Relaxed structures from a DFT study of a free-standing (0001) film of 6 cation layers cut from wurtzite (P63mc) AlN; 2×2 cell, with 2 × (Cl⁻ added on the positive face and H⁺ added on the negative face) per 33 Å² cell

They can include metastable forms, forms that only their symmetry keeps from distorting, and reference structures, such as a clean host or a free molecule. Many lattices were held, and may come from another functional. Learned potentials proposed many of the starting structures, and made any amorphous part.

A film (24 Al, 2 Cl, 2 H and 24 N atoms), relaxed in r2SCAN+rVV10:
52
Lattice="6.2034 0 0 3.1017 5.3723 0 0 0 29.9" pbc="T T F"
H 4.677 0.887 6.999
H 6.225 3.57 6.998
N 4.669 0.889 8.023
N 6.219 3.575 8.022
N 1.572 0.885 8.193
N 3.124 3.571 8.19
Al 3.079 1.806 8.53
Al 6.26 1.761 8.55
Al 7.811 4.446 8.547
Al 4.63 4.492 8.53
N 3.146 1.767 10.515
N 6.19 1.802 10.491
N 4.697 4.453 10.516
N 7.741 4.487 10.486
Al 1.572 0.885 10.878
Al 3.122 3.572 10.878
Al 4.664 0.89 11.021
Al 6.216 3.579 11.024
N 1.56 0.892 12.902
N 3.109 3.578 12.898
N 4.671 0.885 12.954
N 6.224 3.577 12.962
Al 3.105 1.792 13.364
Al 6.228 1.778 13.403
Al 4.651 4.477 13.367
Al 7.784 4.465 13.411
N 6.219 1.785 15.347
N 3.113 1.788 15.351
N 4.65 4.472 15.36
N 7.783 4.47 15.378
Al 1.562 0.894 15.817
Al 4.668 0.899 15.813
Al 3.118 3.564 15.834
Al 6.213 3.578 15.798
N 6.215 3.588 17.723
N 1.557 0.9 17.77
N 4.672 0.902 17.768
N 3.115 3.546 17.928
Al 4.702 4.492 18.243
Al 7.73 4.492 18.237
Al 3.115 1.719 18.282
Al 6.216 1.818 18.257
N 6.216 1.866 20.162
N 4.679 4.497 20.171
N 7.752 4.497 20.168
Al 3.113 3.572 20.301
N 3.114 1.728 20.422
Al 1.46 0.868 20.782
Al 4.768 0.867 20.781
Al 6.216 3.632 20.765
Cl 6.214 0.395 22.636
Cl 6.217 3.909 22.902

A film (24 Al, 2 Cl, 2 H and 24 N atoms), relaxed in r2SCAN+rVV10:
52
Lattice="6.2034 0 0 3.1017 5.3723 0 0 0 29.9" pbc="T T F"
H 4.663 0.896 6.993
H 6.213 3.581 6.993
N 4.657 0.899 8.017
N 6.207 3.585 8.017
N 1.561 0.895 8.182
N 3.113 3.581 8.186
Al 3.067 1.816 8.524
Al 6.249 1.77 8.542
Al 4.619 4.503 8.524
Al 7.8 4.456 8.542
N 3.134 1.776 10.512
N 6.18 1.809 10.482
N 4.686 4.463 10.512
N 7.73 4.496 10.48
Al 1.56 0.895 10.877
Al 3.111 3.581 10.874
Al 4.654 0.899 11.016
Al 6.206 3.585 11.016
N 1.548 0.901 12.906
N 4.662 0.894 12.948
N 3.099 3.588 12.897
N 6.213 3.581 12.948
Al 3.097 1.8 13.362
Al 6.215 1.789 13.404
Al 4.646 4.482 13.362
Al 7.768 4.473 13.402
N 3.108 1.797 15.346
N 4.654 4.475 15.346
N 6.204 1.795 15.364
N 7.759 4.478 15.365
Al 1.557 0.896 15.803
Al 4.652 0.898 15.815
Al 3.107 3.583 15.819
Al 6.205 3.587 15.815
N 1.555 0.897 17.737
N 4.654 0.891 17.803
N 3.099 3.587 17.804
N 6.212 3.588 17.803
Al 3.089 1.784 18.246
Al 6.222 1.784 18.241
Al 4.655 4.498 18.247
Al 7.757 4.479 18.243
N 3.082 1.78 20.174
N 6.228 1.78 20.171
N 4.655 4.505 20.174
N 7.757 4.479 20.506
Al 1.553 0.898 20.746
Al 4.656 0.972 20.69
Al 3.169 3.547 20.693
Al 6.142 3.546 20.69
Cl 4.656 2.69 22.572
Cl 1.551 0.901 22.907
